Relaxed structures: R-3m AgScO2(0001) on P63/mmc BN(0001)

4 cells of AgScO2(0001) on 7 of BN(0001), with [2-1-10] along [5-4-10]; the film is strained by +3.5% and +3.5% in the plane and −1.4% along its normal. The learned potential PET-MAD placed the film on the substrate, for up to three pairs of terminations. DFT then relaxed up to 6 Å on each side of the interface, with the rest of the substrate held and the rest of the film rigid, and the same atoms of each slab alone.

The strained slab of R-3m AgScO2(0001) alone (12 Ag, 24 O and 12 Sc atoms), relaxed in r2SCAN+rVV10:
48
Lattice="-1.2511 6.5011 0 -5.0046 -4.3341 0 0 0 30.24" pbc="T T F"
Ag -4.469 -3.377 6.644
Ag -2.59 2.039 6.644
O -1.373 0.502 7.971
O -4.501 1.586 7.97
O -3.892 -1.713 8.078
O -2.015 3.704 8.078
Sc -3.269 0.087 8.961
Sc -1.391 5.505 8.961
Sc -0.747 2.311 9.109
Sc -3.875 3.395 9.107
O -4.522 -3.531 10.013
O -1.996 -1.295 10
O -5.124 -0.211 10
O -2.645 1.887 10.013
Ag -4.509 -3.493 12.069
Ag -2.006 -1.326 12.069
Ag -5.134 -0.242 12.069
Ag -2.632 1.925 12.069
O -4.508 -3.492 14.132
O -2.006 -1.325 14.132
O -5.133 -0.241 14.132
O -2.631 1.926 14.132
Sc -3.882 -1.686 15.12
Sc -1.38 0.481 15.12
Sc -4.508 1.564 15.12
Sc -2.005 3.731 15.12
O -3.256 0.119 16.108
O -0.753 2.286 16.108
O -3.881 3.37 16.108
O -1.379 5.537 16.108
Ag -3.258 0.119 18.171
Ag -0.755 2.286 18.171
Ag -3.883 3.37 18.171
Ag -1.381 5.537 18.171
O -3.25 0.15 20.225
O -0.764 2.265 20.233
O -3.892 3.348 20.233
O -1.373 5.567 20.225
Sc -2.02 -1.347 21.144
Sc -5.147 -0.264 21.144
Sc -4.502 -3.458 21.262
Sc -2.625 1.959 21.262
O -3.88 -1.67 22.16
O -2.004 3.748 22.16
O -1.387 0.468 22.251
O -4.515 1.552 22.251
Ag -3.29 0.033 23.547
Ag -1.413 5.45 23.547
